Relaxed structures from a DFT study of Cl substituting for Co at the coincidence interface of B20 CoSi(001) with O-terminated α-quartz SiO2(0001)

They can include metastable forms and reference structures, such as a clean host or a free molecule. Learned potentials proposed many of the starting structures, and made any amorphous part.

A periodic cell (Co81O84Si116), relaxed in r2SCAN with the first 53 atoms held:
281
Lattice="8.7644 0 0 -4.3822 17.5288 0 0.4487 0.4788 22.386" pbc="T T T"
Si 4.961 2.106 0.055
Si 5.24 7.024 0.192
Co 1.742 8.999 0.379
Si 0.798 11.449 0.407
Si 0.875 2.585 0.453
Si -3.545 15.672 0.505
Si 0.904 15.664 0.513
Co 1.72 0.313 0.612
Co 6.08 4.742 0.554
Co 1.71 4.808 0.555
Si 0.775 6.864 0.585
Co 6.117 9.206 0.722
Co 1.696 13.531 0.729
Co 6.09 0.322 0.773
Co -2.66 13.545 0.801
Si -0.496 4.602 1.247
Si 8.269 0.207 1.279
Si -0.508 8.976 1.32
Si 3.877 13.313 1.329
Si 3.868 0.141 1.441
Co 3.057 2.437 1.383
Si 3.843 4.599 1.356
Co -1.408 6.84 1.446
Co 3.075 6.915 1.446
Si 3.875 9.056 1.356
Co -1.292 11.284 1.366
Si -0.504 13.457 1.439
Co 7.423 2.461 1.516
Co 2.893 11.208 1.535
Co -1.381 15.606 1.588
Co 3.031 15.618 1.562
Si 5.923 9.866 20.24
Si 1.779 1.91 20.289
Si 1.935 6.838 20.293
Si 1.665 12.05 20.29
Si -2.712 14.77 20.303
Si 1.408 17.558 20.334
Si 5.902 5.007 20.362
O 5.599 11.293 20.96
O 2.257 5.487 21.055
O 2.32 0.68 21.152
O 5.605 1.396 21.216
O 0.958 2.953 21.24
O -2.026 13.551 21.185
O 5.63 6.295 21.336
O 5.339 15.816 21.296
O 1.158 16.252 21.252
O 1.503 8 21.426
O 6.083 8.739 21.401
O 1.635 10.843 21.438
O 1.351 13.187 21.415
O 6.093 3.86 21.544
Si -2.283 12.115 22.076
Co 0.829 1.563 2.697
Co 5.186 1.587 2.747
Si 1.695 3.794 2.688
Si 6.03 3.788 2.655
Co 0.829 5.943 2.703
Co 5.179 5.952 2.683
Si 1.686 8.202 2.685
Si 6.036 8.172 2.724
Co 0.755 10.289 2.692
Co 5.197 10.341 2.788
Si -2.734 12.515 2.778
Si 1.66 12.568 2.792
Co 0.802 14.727 2.845
Co 5.151 14.712 2.787
Si -2.726 16.945 2.794
Si 1.687 16.945 2.821
Si -1.336 5.946 3.522
Si 3.056 5.978 3.534
Si -1.356 10.356 3.541
Si 3.039 1.585 3.567
Si 7.436 1.591 3.582
Co -0.419 3.717 3.606
Co 3.925 3.71 3.603
Co -0.449 8.102 3.606
Co 3.937 8.119 3.629
Si 3.046 10.356 3.583
Si -1.355 14.735 3.648
Si 3.039 14.736 3.637
Co -0.462 12.481 3.671
Co 3.914 12.48 3.688
Co -0.455 16.881 3.71
Co 3.937 16.889 3.695
Co 1.727 4.64 4.853
Co 6.122 4.622 4.86
Si 0.875 6.787 4.903
Si 5.245 6.764 4.912
Co 1.735 9.034 4.875
Co 6.103 9.018 4.891
Co 1.714 0.281 4.962
Co 6.135 0.274 4.968
Si 0.855 2.406 4.985
Si 5.244 2.398 4.954
Si 0.858 11.164 4.96
Si 5.243 11.168 4.991
Co -2.667 13.407 4.951
Co 1.736 13.399 4.968
Si -3.545 15.561 5.026
Si 0.862 15.568 5.034
Si -0.505 4.585 5.744
Si 3.857 4.606 5.702
Co -1.378 6.821 5.749
Si -0.527 8.979 5.73
Co 2.986 2.428 5.829
Co 3.004 6.833 5.781
Si 3.874 8.968 5.766
Co -1.382 11.214 5.843
Si 3.869 13.349 5.829
Si -0.517 13.355 5.807
Si 3.837 0.212 5.854
Si 8.238 0.223 5.87
Co 7.393 2.456 5.863
Co 2.973 11.215 5.854
Co -1.411 15.626 5.864
Co 2.997 15.62 5.891
Co 0.83 5.924 7.037
Co 5.202 5.906 7.042
Co 5.202 1.505 7.08
Si 6.056 3.757 7.139
Si 1.718 8.13 7.124
Si 6.067 8.139 7.088
Co 0.822 10.23 7.056
Co 5.176 10.276 7.11
Co 0.815 14.666 7.117
Co 0.762 1.547 7.17
Si 1.684 3.802 7.156
Si -2.727 12.528 7.204
Co 5.145 14.714 7.177
Si 1.647 12.464 7.348
Si -2.735 16.926 7.259
Si 1.696 16.925 7.309
Co 3.828 3.804 7.825
Si 2.97 5.899 7.948
Si -1.272 6 7.882
Co -0.423 8.085 7.92
Si 3.01 10.264 7.932
Si -1.37 14.649 7.872
Si 2.928 14.601 7.931
Co 3.925 8.048 8.025
Si -1.233 10.397 8.029
Co 3.904 12.461 8.027
Co -0.531 12.555 8.035
Si 3.192 1.629 8.102
Si 7.386 1.624 8.107
Co -0.377 3.78 8.055
Co -0.412 16.796 8.115
Co 3.857 16.922 8.206
Co 1.827 0.366 9.249
Co 5.262 2.671 9.232
Co 6.26 4.745 9.185
Co 6.174 9.023 9.169
Si 0.914 6.736 9.335
Si 5.358 6.803 9.316
Co 1.805 8.871 9.394
Co 0.709 11.041 9.43
Si 5.251 11.07 9.446
Co -2.728 13.337 9.352
Co 1.649 15.749 9.434
Si 0.86 2.428 9.548
Co 5.916 0.495 9.611
Co 1.878 13.188 9.659
Si -2.751 15.672 9.716
Si 4.125 4.689 9.844
Co 3.951 14.862 9.806
Co -0.539 14.813 9.895
Si -0.458 9.079 9.986
Co 2.951 11.011 9.992
Co 7.443 2.686 10.114
Co 2.961 2.796 10.125
Co 3.003 6.61 10.109
Co -1.252 6.961 10.098
Si -0.501 4.774 10.151
Si 4.047 8.966 10.157
Si -0.805 12.532 10.364
Si -0.672 17.232 10.358
Si 3.357 16.974 10.454
Si 4.093 12.821 10.636
Si 2.147 4.712 11.234
Si 5.601 1.868 11.3
Si 1.673 14.578 11.329
Si 1.64 9.947 11.432
O 4.123 8.058 11.602
O 0.399 4.82 11.732
O -1.158 12.14 11.94
O 4.009 17.495 11.874
O 7.294 6.639 11.955
O -1.011 17.098 11.998
O 0.188 14.851 12.061
O 4.287 2.384 12.152
O 0.175 9.936 12.223
O 4.348 12.69 12.261
O 6.873 2.031 12.396
O 2.565 14.61 12.706
O 2.72 4.462 12.762
O 2.522 9.66 12.801
Si -0.458 5.848 12.864
Si 8.026 1.042 13.038
Si -0.412 16.015 13.05
Si 3.705 8.601 13.091
Si -0.488 11.174 13.053
Si 3.78 3.385 13.348
Si 3.718 13.684 13.364
O 0.518 1.941 13.528
O 0.673 6.753 13.565
O 4.95 9.339 13.764
O 0.627 12.04 13.838
O 4.848 14.662 13.929
O 0.693 16.821 13.895
O 5.008 4.21 13.958
O 7.593 4.895 13.965
O 3.163 7.42 14.054
O -1.49 10.485 14.09
O -1.413 15.287 14.072
O 3.092 17.757 14.316
O 3.02 2.429 14.394
O 3.089 12.787 14.543
Si 1.737 7.048 14.742
Si 1.503 2.061 14.828
Si 6.092 9.691 14.834
Si 6.299 4.538 14.876
Si -2.645 14.659 14.907
Si 1.779 17.156 15.039
Si 1.661 12.254 15.065
O 1.498 0.62 15.527
O 6.598 8.328 15.54
O -2.363 13.165 15.473
O 1.895 5.733 15.649
O 1.226 8.291 15.646
O 6.611 3.207 15.728
O 5.949 5.783 15.846
O 1.933 10.849 15.789
O 2.139 15.795 15.826
O 1.044 3.219 15.853
O 5.595 0.764 16.041
O 5.524 10.69 15.965
O 1.063 13.363 16.084
O -2.993 15.577 16.173
Si 6.148 7.195 16.609
Si 1.487 9.551 16.623
Si 5.909 12.118 16.617
Si 1.437 4.563 16.666
Si -3.016 17.085 16.727
Si 6.015 2.142 16.796
Si 1.511 14.717 16.863
O 4.754 7.625 17.315
O 4.562 12.616 17.348
O 0.12 9.918 17.403
O 4.715 2.752 17.516
O 0.102 4.972 17.472
O 0.194 15.356 17.535
O 4.347 17.258 17.51
O 2.681 4.381 17.672
O 7.292 7.056 17.742
O 2.67 9.22 17.661
O -1.639 11.912 17.673
O -1.711 17.263 17.653
O 7.181 1.859 17.868
O 2.642 14.352 17.96
Si 3.85 8.416 18.398
Si -0.612 10.919 18.433
Si 3.781 3.583 18.538
Si -0.533 6.003 18.54
Si 3.789 13.373 18.541
Si -0.663 16.36 18.479
Si 8.163 0.799 18.592
O 0.699 1.554 19.134
O 0.343 17.44 19.133
O 4.757 9.489 19.207
O 0.478 11.822 19.223
O 4.732 4.639 19.341
O 0.65 6.788 19.289
O 4.898 14.203 19.344
O 3.206 7.387 19.448
O -1.425 10 19.484
O 3.05 12.284 19.504
O -1.493 15.421 19.49
O 3.055 2.617 19.575
O 7.296 5.189 19.586
O 2.914 17.571 19.73

A periodic cell (ClCo80O84Si116, net moment 23.7 μB), relaxed in r2SCAN with the first 53 atoms held:
281
Lattice="8.7644 0 0 -4.3822 17.5288 0 0.4487 0.4788 22.386" pbc="T T T"
Si 4.961 2.106 0.055
Si 5.24 7.024 0.192
Co 1.742 8.999 0.379
Si 0.798 11.449 0.407
Si 0.875 2.585 0.453
Si -3.545 15.672 0.505
Si 0.904 15.664 0.513
Co 1.72 0.313 0.612
Co 6.08 4.742 0.554
Co 1.71 4.808 0.555
Si 0.775 6.864 0.585
Co 6.117 9.206 0.722
Co 1.696 13.531 0.729
Co 6.09 0.322 0.773
Co -2.66 13.545 0.801
Si -0.496 4.602 1.247
Si 8.269 0.207 1.279
Si -0.508 8.976 1.32
Si 3.877 13.313 1.329
Si 3.868 0.141 1.441
Co 3.057 2.437 1.383
Si 3.843 4.599 1.356
Co -1.408 6.84 1.446
Co 3.075 6.915 1.446
Si 3.875 9.056 1.356
Co -1.292 11.284 1.366
Si -0.504 13.457 1.439
Co 7.423 2.461 1.516
Co 2.893 11.208 1.535
Co -1.381 15.606 1.588
Co 3.031 15.618 1.562
Si 5.923 9.866 20.24
Si 1.779 1.91 20.289
Si 1.935 6.838 20.293
Si 1.665 12.05 20.29
Si -2.712 14.77 20.303
Si 1.408 17.558 20.334
Si 5.902 5.007 20.362
O 5.599 11.293 20.96
O 2.257 5.487 21.055
O 2.32 0.68 21.152
O 5.605 1.396 21.216
O 0.958 2.953 21.24
O -2.026 13.551 21.185
O 5.63 6.295 21.336
O 5.339 15.816 21.296
O 1.158 16.252 21.252
O 1.503 8 21.426
O 6.083 8.739 21.401
O 1.635 10.843 21.438
O 1.351 13.187 21.415
O 6.093 3.86 21.544
Si -2.283 12.115 22.076
Co 0.812 1.559 2.702
Si 1.701 3.795 2.696
Si 6.031 3.771 2.683
Co 0.804 5.92 2.732
Co 5.167 5.913 2.714
Si 6.022 8.147 2.744
Si 1.684 8.17 2.705
Co 0.768 10.274 2.666
Co 5.181 1.574 2.755
Co 5.17 10.334 2.789
Si -2.742 12.51 2.771
Si 1.651 12.556 2.789
Co 0.785 14.713 2.847
Co 5.143 14.701 2.798
Si -2.724 16.947 2.785
Si 1.682 16.932 2.802
Si -1.343 5.957 3.534
Si -1.373 10.342 3.532
Si 3.033 1.594 3.566
Si 7.437 1.589 3.573
Co -0.419 3.706 3.647
Co 3.928 3.712 3.624
Si 3.039 5.966 3.554
Co -0.441 8.105 3.629
Co 3.922 8.1 3.643
Si 3.027 10.337 3.581
Si -1.366 14.729 3.637
Si 3.031 14.731 3.619
Co -0.451 12.464 3.668
Co 3.898 12.479 3.709
Co -0.435 16.887 3.707
Co 3.927 16.877 3.71
Co 1.708 0.288 4.935
Co 6.14 0.279 4.935
Co 1.737 4.63 4.89
Co 6.121 4.626 4.856
Si 0.852 6.767 4.947
Si 5.228 6.761 4.943
Co 1.709 9.043 4.89
Co 6.078 9.015 4.898
Co -2.687 13.41 4.936
Si 0.868 2.401 5.001
Si 5.236 2.412 4.953
Si 0.823 11.149 4.977
Si 5.231 11.162 4.988
Co 1.734 13.415 4.956
Si -3.552 15.556 5.021
Si 0.842 15.569 5.04
Si -0.513 4.609 5.75
Si 3.822 0.221 5.842
Co 7.364 2.457 5.813
Si 3.864 4.573 5.775
Co -1.395 6.821 5.779
Co 2.981 6.821 5.81
Si -0.556 8.98 5.756
Si 3.841 8.954 5.78
Co -1.401 11.209 5.838
Si -0.529 13.349 5.792
Si 3.853 13.36 5.84
Co -1.424 15.631 5.818
Si 8.264 0.226 5.861
Co 3.007 2.437 5.859
Co 2.928 11.235 5.863
Co 2.965 15.64 5.903
Co 5.216 1.508 7.056
Co 0.816 5.904 7.09
Co 5.166 5.899 7.075
Si 6.028 8.134 7.11
Co 0.802 10.235 7.083
Co 5.115 10.281 7.104
Co 0.817 14.654 7.123
Co 0.787 1.54 7.199
Si 1.698 3.738 7.179
Si 6.07 3.735 7.209
Si 1.677 8.119 7.162
Si -2.754 12.513 7.188
Co 5.102 14.704 7.181
Si -2.734 16.921 7.265
Si 1.671 16.933 7.348
Si 1.644 12.482 7.391
Si -1.423 14.632 7.764
Co -0.456 3.822 7.937
Si 3.018 5.944 7.95
Si 7.429 6.004 7.939
Co -0.473 8.103 7.942
Si 7.39 1.516 7.982
Co 3.93 3.704 8.001
Si 2.98 10.294 7.968
Si -1.276 10.405 8.03
Co 3.895 12.465 8.006
Co -0.551 12.563 8.017
Si 2.932 14.667 8.025
Si 3.17 1.584 8.088
Co 3.873 8.077 8.06
Co -0.481 16.821 8.079
Co 3.865 16.871 8.149
Co 6.123 4.734 9.238
Co 6.102 9.057 9.169
Co 1.851 0.332 9.326
Co 1.683 4.645 9.305
Si 5.263 6.818 9.349
Co -2.737 13.388 9.342
Si 0.789 6.815 9.442
Co 1.722 8.936 9.379
Co 5.398 0.951 9.527
Si 0.667 2.49 9.483
Co 0.666 11.123 9.493
Si 5.225 11.116 9.458
Co 1.605 16.014 9.521
Co 1.862 13.369 9.632
Co -0.343 14.631 9.666
Si -2.525 15.656 9.715
Co 7.14 2.69 9.801
Co 4.035 15.141 9.947
Si 3.999 4.723 9.973
Si -0.549 9.105 10.013
Co 2.945 11.087 10.013
Co -1.367 7 10.118
Si -0.542 4.744 10.195
Co 2.94 6.708 10.24
Si 3.992 9.055 10.173
Si 3.049 17.652 10.216
Si -0.904 12.5 10.4
Si -0.41 16.999 10.43
Si 4.094 12.91 10.594
Cl 1.703 1.589 11.188
Si 5.608 2.264 11.349
Si 1.794 5.181 11.441
Si 1.534 10.081 11.44
Si 1.58 14.791 11.368
O 4.005 8.102 11.605
O 3.606 17.733 11.771
O 4.313 3.171 11.882
O 0.108 5.009 11.92
O 7.026 6.854 11.977
O -1.236 12.165 11.981
O -0.832 16.911 12.036
O 4.409 12.805 12.225
O 0.095 9.949 12.278
O 2.928 14.905 12.331
O 0.468 14.723 12.586
O 6.311 1.913 12.802
O 2.403 4.592 12.824
O 2.46 9.787 12.776
Si -0.887 5.962 12.948
Si 7.648 1.031 13.128
Si 3.45 8.559 13.089
Si -0.759 11.078 13.082
Si -0.466 15.873 13.232
Si 3.532 3.531 13.282
Si 3.593 13.742 13.26
O 0.106 1.943 13.683
O -1.968 10.276 13.747
O 7.049 4.881 13.808
O 2.681 7.31 13.753
O 2.763 2.277 13.944
O 0.129 6.753 13.912
O -1.737 15.145 13.887
O 2.511 12.843 14.032
O 4.563 9.051 14.113
O 0.103 11.809 14.22
O 4.53 4.216 14.326
O 4.539 14.478 14.299
O 2.887 17.5 14.275
O 0.304 16.728 14.355
Si 1.354 2.025 14.727
Si 1.448 7.063 14.775
Si 5.89 9.561 14.853
Si 5.989 4.508 14.959
Si 1.424 12.231 15.037
Si -2.779 14.578 14.972
Si 1.642 17.056 15.19
O 1.465 0.608 15.475
O 6.582 8.272 15.549
O -2.369 13.114 15.527
O 6.502 3.183 15.72
O 1.798 5.809 15.71
O 1.202 8.389 15.654
O 1.151 3.235 15.78
O 2.025 10.916 15.76
O 2.135 15.716 15.931
O 5.836 5.745 15.98
O 5.537 10.638 16.001
O 5.633 0.713 16.206
O 1.019 13.323 16.158
O -2.928 15.576 16.215
Si 1.514 9.643 16.613
Si 1.434 4.558 16.665
Si 6.129 7.176 16.658
Si 5.877 12.074 16.655
Si -3.01 17.104 16.708
Si 6.009 2.14 16.858
Si 1.47 14.66 16.95
O 4.505 12.597 17.33
O 4.761 7.673 17.359
O 0.137 10.032 17.37
O 0.086 4.88 17.498
O 4.345 17.288 17.484
O 4.705 2.74 17.572
O 0.156 15.341 17.578
O -1.71 17.313 17.641
O 2.689 4.397 17.66
O 7.314 7.022 17.745
O 2.664 9.271 17.672
O -1.71 11.915 17.756
O 7.22 1.933 17.898
O 2.583 14.297 18.063
Si 3.832 8.457 18.417
Si -0.52 5.957 18.541
Si -0.624 10.945 18.455
Si -0.686 16.39 18.482
Si 8.167 0.815 18.584
Si 3.77 3.606 18.555
Si 3.78 13.337 18.568
O 0.711 1.542 19.137
O 0.329 17.454 19.145
O 4.739 9.532 19.221
O 0.46 11.86 19.239
O 4.728 4.669 19.338
O 0.672 6.752 19.263
O 4.906 14.171 19.346
O 3.198 7.421 19.46
O -1.414 9.983 19.49
O 3.071 12.232 19.534
O -1.523 15.461 19.493
O 3.043 2.653 19.6
O 7.307 5.176 19.609
O 2.906 17.574 19.706

A periodic cell (ClCo80O84Si116, net moment 21.1 μB), relaxed in r2SCAN with the first 53 atoms held:
281
Lattice="8.7644 0 0 -4.3822 17.5288 0 0.4487 0.4788 22.386" pbc="T T T"
Si 4.961 2.106 0.055
Si 5.24 7.024 0.192
Co 1.742 8.999 0.379
Si 0.798 11.449 0.407
Si 0.875 2.585 0.453
Si -3.545 15.672 0.505
Si 0.904 15.664 0.513
Co 1.72 0.313 0.612
Co 6.08 4.742 0.554
Co 1.71 4.808 0.555
Si 0.775 6.864 0.585
Co 6.117 9.206 0.722
Co 1.696 13.531 0.729
Co 6.09 0.322 0.773
Co -2.66 13.545 0.801
Si -0.496 4.602 1.247
Si 8.269 0.207 1.279
Si -0.508 8.976 1.32
Si 3.877 13.313 1.329
Si 3.868 0.141 1.441
Co 3.057 2.437 1.383
Si 3.843 4.599 1.356
Co -1.408 6.84 1.446
Co 3.075 6.915 1.446
Si 3.875 9.056 1.356
Co -1.292 11.284 1.366
Si -0.504 13.457 1.439
Co 7.423 2.461 1.516
Co 2.893 11.208 1.535
Co -1.381 15.606 1.588
Co 3.031 15.618 1.562
Si 5.923 9.866 20.24
Si 1.779 1.91 20.289
Si 1.935 6.838 20.293
Si 1.665 12.05 20.29
Si -2.712 14.77 20.303
Si 1.408 17.558 20.334
Si 5.902 5.007 20.362
O 5.599 11.293 20.96
O 2.257 5.487 21.055
O 2.32 0.68 21.152
O 5.605 1.396 21.216
O 0.958 2.953 21.24
O -2.026 13.551 21.185
O 5.63 6.295 21.336
O 5.339 15.816 21.296
O 1.158 16.252 21.252
O 1.503 8 21.426
O 6.083 8.739 21.401
O 1.635 10.843 21.438
O 1.351 13.187 21.415
O 6.093 3.86 21.544
Si -2.283 12.115 22.076
Co 0.812 1.559 2.709
Si 1.705 3.798 2.7
Si 6.039 3.772 2.688
Co 0.817 5.922 2.729
Co 5.177 5.913 2.713
Si 1.689 8.172 2.705
Si 6.034 8.151 2.744
Co 0.773 10.278 2.664
Co 5.186 1.573 2.761
Co 5.178 10.338 2.784
Si -2.735 12.516 2.773
Si 1.655 12.562 2.791
Co 0.787 14.716 2.848
Co 5.145 14.706 2.801
Si -2.722 16.948 2.789
Si 1.687 16.936 2.807
Si -1.327 5.958 3.533
Si -1.364 10.349 3.532
Si 3.043 1.597 3.569
Si 7.439 1.597 3.584
Co 3.941 3.713 3.627
Si 3.047 5.967 3.552
Co -0.431 8.111 3.63
Co 3.934 8.104 3.638
Si 3.039 10.344 3.58
Si -1.362 14.738 3.646
Si 3.035 14.74 3.627
Co -0.418 3.708 3.653
Co -0.449 12.473 3.671
Co 3.907 12.486 3.706
Co -0.436 16.885 3.714
Co 3.936 16.89 3.721
Co 1.723 0.3 4.943
Co 6.14 0.29 4.944
Co 1.741 4.631 4.898
Co 6.147 4.626 4.865
Si 0.867 6.771 4.941
Si 5.248 6.767 4.934
Co 6.093 9.022 4.896
Co 1.727 9.05 4.885
Co -2.679 13.419 4.936
Si 0.875 2.407 4.995
Si 5.25 2.417 4.976
Si 0.838 11.164 4.973
Si 5.245 11.173 4.984
Co 1.737 13.409 4.953
Si -3.545 15.564 5.037
Si 0.846 15.57 5.042
Si -0.536 8.994 5.747
Co 7.384 2.48 5.848
Si -0.495 4.596 5.785
Si 3.884 4.587 5.76
Co -1.373 6.822 5.772
Co 3.005 6.835 5.795
Si 3.866 8.97 5.773
Co -1.39 11.22 5.832
Si -0.532 13.365 5.812
Si 3.867 13.376 5.835
Si 3.848 0.214 5.858
Si 8.225 0.234 5.898
Co 3.019 2.424 5.867
Co 2.947 11.247 5.858
Co -1.415 15.632 5.858
Co 2.966 15.642 5.879
Co 5.239 1.516 7.086
Si 1.69 3.751 7.135
Co 0.823 5.909 7.097
Co 5.228 5.901 7.066
Si 1.71 8.138 7.147
Si 6.066 8.159 7.105
Co 0.83 10.248 7.069
Co 5.145 10.296 7.099
Co 0.817 14.672 7.118
Co 0.771 1.55 7.151
Si -2.729 12.545 7.189
Co 5.124 14.717 7.189
Si 6.121 3.723 7.254
Si -2.728 16.925 7.254
Si 1.643 12.491 7.393
Si 1.699 16.948 7.353
Co 3.968 3.748 7.936
Si -1.302 6.037 7.911
Si 3.075 5.98 7.913
Co -0.44 8.132 7.93
Si -1.374 14.665 7.878
Si 3.015 10.316 7.957
Si -1.244 10.425 8.023
Co 3.912 12.473 7.999
Co -0.548 12.566 8.02
Si 2.927 14.656 7.963
Si 3.231 1.581 8.099
Co 3.924 8.085 8.051
Co -0.442 16.834 8.106
Si 7.37 1.613 8.211
Co -0.4 3.697 8.158
Co 3.884 16.938 8.172
Co 1.784 4.708 9.249
Co 6.151 9.081 9.171
Co 1.788 0.37 9.254
Co 6.231 4.785 9.253
Co -2.746 13.39 9.338
Si 1.058 2.462 9.4
Si 5.33 6.844 9.352
Si 0.897 6.922 9.429
Co 1.778 8.974 9.356
Si 5.253 11.14 9.459
Co 0.705 11.156 9.486
Co 1.659 15.9 9.472
Co 5.505 0.784 9.579
Co 1.919 13.315 9.633
Co 4.003 15.022 9.847
Si -2.66 15.71 9.756
Si 4.045 4.754 9.909
Co -0.52 14.855 9.928
Si -0.494 9.156 10.014
Co 2.985 11.075 10.026
Si -0.337 4.97 10.062
Co -1.282 7.049 10.105
Co 3.197 2.63 10.165
Si 4.048 9.067 10.165
Co 3.021 6.729 10.25
Si 3.107 17.367 10.265
Si -0.926 12.54 10.371
Si -0.748 17.265 10.436
Si 4.081 12.903 10.627
Si 1.589 14.68 11.326
Si 5.504 1.873 11.448
Cl 6.355 3.916 11.354
Si 1.975 5.125 11.424
Si 1.643 10.047 11.446
O 4.042 8.063 11.579
O 3.845 17.715 11.702
O 0.232 4.967 11.817
O 7.154 6.825 11.988
O -1.254 12.144 11.951
O 4.057 2.447 12.083
O 0.133 14.794 12.139
O -1.011 17.099 12.091
O 0.149 9.981 12.201
O 4.368 12.839 12.253
O 2.589 14.75 12.627
O 6.386 1.6 12.813
O 2.536 4.468 12.8
O 2.457 9.644 12.825
Si -0.672 5.979 12.918
Si 7.827 0.9 13.111
Si 3.609 8.555 13.094
Si -0.59 11.16 13.051
Si -0.474 15.963 13.118
Si 3.588 3.373 13.36
Si 3.64 13.758 13.358
O 0.239 1.905 13.62
O 0.499 6.805 13.659
O 4.838 9.252 13.827
O 0.456 12.025 13.919
O 7.363 5.007 13.991
O 3.041 7.339 13.994
O -1.603 10.393 14.017
O 0.619 16.679 14.043
O 4.809 4.144 14.054
O 4.71 14.689 14.084
O -1.538 15.23 14.063
O 2.815 2.36 14.326
O 3.162 17.385 14.303
O 2.926 12.799 14.431
Si 1.325 1.994 14.843
Si 1.648 7.005 14.771
Si 6.029 9.614 14.839
Si 6.129 4.527 14.921
Si -2.72 14.617 14.963
Si 1.574 12.214 15.068
Si 1.798 17.003 15.087
O 1.404 0.542 15.517
O 6.564 8.245 15.519
O -2.43 13.1 15.46
O 1.822 5.646 15.609
O 6.559 3.198 15.722
O 1.242 8.229 15.744
O 1.932 10.791 15.725
O 0.959 3.144 15.913
O 5.771 5.735 15.935
O 2.139 15.665 15.91
O 5.703 0.701 16.032
O 5.522 10.62 15.998
O 1.031 13.26 16.181
O -2.959 15.509 16.273
Si 6.088 7.16 16.631
Si 1.479 9.549 16.64
Si 5.872 12.068 16.628
Si 1.406 4.501 16.676
Si 6.03 2.098 16.791
Si -3.026 17.042 16.755
Si 1.474 14.624 16.944
O 4.72 7.675 17.321
O 4.518 12.576 17.347
O 0.1 9.952 17.38
O 4.714 2.671 17.522
O 0.1 4.941 17.51
O 2.696 4.331 17.628
O 0.16 15.309 17.569
O 4.35 17.212 17.56
O -1.696 17.28 17.636
O 7.258 7.01 17.738
O 2.642 9.28 17.717
O -1.676 11.914 17.693
O 7.209 1.855 17.858
O 2.592 14.286 18.058
Si 3.826 8.45 18.419
Si -0.622 10.936 18.435
Si 3.796 3.553 18.522
Si -0.669 16.364 18.48
Si 8.17 0.791 18.604
Si -0.534 5.994 18.552
Si 3.789 13.33 18.572
O 0.706 1.553 19.131
O 0.356 17.433 19.122
O 4.748 9.514 19.217
O 0.481 11.839 19.212
O 4.76 4.62 19.306
O 0.657 6.795 19.271
O 4.912 14.175 19.34
O 3.207 7.398 19.457
O -1.421 10.005 19.488
O 3.079 12.235 19.547
O -1.509 15.451 19.502
O 3.057 2.626 19.585
O 7.315 5.196 19.625
O 2.919 17.581 19.747
